Relaxed structures from a DFT study of an adlayer of NH on Si-terminated ZrSi2(021) (axes c < a < b)

They can include metastable forms and reference structures, such as a clean host or a free molecule. Learned potentials proposed many of the starting structures, and made any amorphous part.

A slab (H17N17Si36Zr18), relaxed in rev-vdW-DF2 with the first 30 atoms held:
88
Lattice="9.9472 0 0 -3.7619 9.2084 0 0 0 25" pbc="T T F"
Si 2.498 0.55 6
Si 4.559 3.619 6
Si 6.621 6.689 6
Si 7.399 1.712 6.352
Si -0.487 4.781 6.352
Si 1.575 7.851 6.352
Zr 9.669 0.187 7.045
Zr 1.783 3.256 7.045
Zr 3.845 6.326 7.045
Zr 4.782 1.242 7.301
Zr 6.844 4.311 7.301
Zr -1.041 7.381 7.301
Si -0.833 2.787 7.994
Si 1.229 5.856 7.994
Si 3.291 8.926 7.994
Si 2.007 0.879 8.345
Si 4.068 3.949 8.345
Si 6.13 7.018 8.345
Si 5.917 2.707 9.291
Si -1.969 5.777 9.291
Si 0.093 8.846 9.291
Si 8.756 0.8 9.642
Si 0.871 3.869 9.642
Si 2.932 6.939 9.642
Zr 3.141 2.345 10.335
Zr 5.202 5.414 10.335
Zr -2.683 8.484 10.335
Zr 6.14 0.33 10.591
Zr 8.202 3.4 10.591
Zr 0.316 6.469 10.591
Si 4.648 8.027 11.225
Si 0.52 1.845 11.274
Si 2.516 4.972 11.428
Si 5.386 3.098 11.636
Si -2.493 6.125 11.699
Si -0.373 9.032 11.809
Si 7.179 1.889 12.549
Si -0.748 4.851 12.632
Si 4.272 6.169 12.71
Si 1.56 7.72 12.657
Si -3.496 9.14 12.818
Si 2.251 3.088 12.968
Zr 4.691 1.432 13.558
Zr 6.584 4.385 13.67
Zr -0.495 2.304 13.817
Zr 3.848 8.803 13.88
Zr -1.333 7.169 14.219
N 1.245 0.156 14.426
N 1.351 7.268 14.481
Zr 0.972 4.957 14.682
H 2.308 6.875 14.72
Si 5.028 6.304 14.891
N 6.764 6.394 14.983
Si 3.371 3.74 15.108
H -3.252 8.981 15.055
N 5.882 0.592 15.21
N 4.901 4.572 15.343
N 8.513 0.996 15.357
N 3.528 2.033 15.536
N 4.091 7.477 15.58
N 0.06 3.292 15.662
N 7.264 3.39 15.706
Si 2.233 0.793 15.82
N -0.744 5.755 15.832
H 7.064 6.129 15.938
Si 1.307 8.407 15.937
N -0.484 8.582 15.986
H 9.247 0.79 16.078
Si 7.065 1.614 16.056
N 2.403 4.736 16.099
H 4.179 1.883 16.33
H 0.537 2.55 16.271
H 6.572 3.797 16.346
H 5.135 4.474 16.348
Si -1.207 4.131 16.517
H -0.274 6.234 16.621
H 3.793 7.63 16.56
H 2.706 5.481 16.747
H -0.795 8.11 16.846
N 1.082 1.038 16.961
N 1.922 7.651 17.265
N 6.649 1.634 17.703
H 1.292 1.323 17.917
N -1.626 4.075 18.096
H 6.463 0.747 18.174
H 1.432 7.695 18.159
H 7.165 2.336 18.266
H -1.078 4.518 18.833

A slab (H17N17Si36Zr18), relaxed in rev-vdW-DF2 with the first 30 atoms held:
88
Lattice="9.9472 0 0 -3.7619 9.2084 0 0 0 25" pbc="T T F"
Si 2.498 0.55 6
Si 4.559 3.619 6
Si 6.621 6.689 6
Si 7.399 1.712 6.352
Si -0.487 4.781 6.352
Si 1.575 7.851 6.352
Zr 9.669 0.187 7.045
Zr 1.783 3.256 7.045
Zr 3.845 6.326 7.045
Zr 4.782 1.242 7.301
Zr 6.844 4.311 7.301
Zr -1.041 7.381 7.301
Si -0.833 2.787 7.994
Si 1.229 5.856 7.994
Si 3.291 8.926 7.994
Si 2.007 0.879 8.345
Si 4.068 3.949 8.345
Si 6.13 7.018 8.345
Si 5.917 2.707 9.291
Si -1.969 5.777 9.291
Si 0.093 8.846 9.291
Si 8.756 0.8 9.642
Si 0.871 3.869 9.642
Si 2.932 6.939 9.642
Zr 3.141 2.345 10.335
Zr 5.202 5.414 10.335
Zr -2.683 8.484 10.335
Zr 6.14 0.33 10.591
Zr 8.202 3.4 10.591
Zr 0.316 6.469 10.591
Si 0.539 1.891 11.277
Si 2.537 4.937 11.394
Si 4.606 7.988 11.363
Si 5.422 3.044 11.646
Si -2.408 6.103 11.646
Si -0.409 9.131 11.691
Si 7.209 1.806 12.58
Si -0.631 4.854 12.58
Si 1.357 7.971 12.716
Si 0.237 0.007 12.794
Si 2.327 3.026 12.915
Si 4.252 6.08 12.853
Zr 4.694 1.372 13.62
Zr 6.731 4.393 13.592
Zr -0.438 2.413 13.812
Zr -1.236 7.345 13.991
Zr 1.468 5.493 14.311
Zr 3.725 8.717 14.295
N 1.233 0.086 14.375
N 7 6.308 14.863
Si 5.266 6.27 14.962
H -3.253 8.895 15.012
Si 3.436 3.793 15.139
N 5.97 0.878 15.34
N 5.057 4.503 15.312
N 2.158 7.405 15.344
N 8.59 1.125 15.392
N 0.427 3.513 15.388
N 3.488 2.082 15.536
N -0.364 5.981 15.483
N 7.61 3.625 15.582
Si 2.237 0.783 15.758
H 7.373 6.123 15.811
N 4.795 7.644 15.801
N -0.356 8.669 15.777
H 0.918 2.849 16.022
H 9.398 0.974 16.078
Si 7.213 1.916 16.076
N 2.585 4.861 16.126
H 2.705 6.895 16.057
H 6.999 4.162 16.214
Si -0.794 4.403 16.244
Si 1.416 8.717 16.244
H 5.331 4.269 16.286
H 0.016 6.496 16.29
H 4.108 1.919 16.355
H 5.402 8.029 16.533
H -0.672 8.133 16.609
N 1.059 0.93 16.887
H 1.961 4.519 16.859
N 6.769 2.157 17.689
H 1.243 1.215 17.849
N -1.135 4.452 17.843
N 1.333 8.727 17.878
H 6.235 1.44 18.191
H 7.339 2.808 18.246
H -0.594 4.983 18.526
H 2.105 8.43 18.477
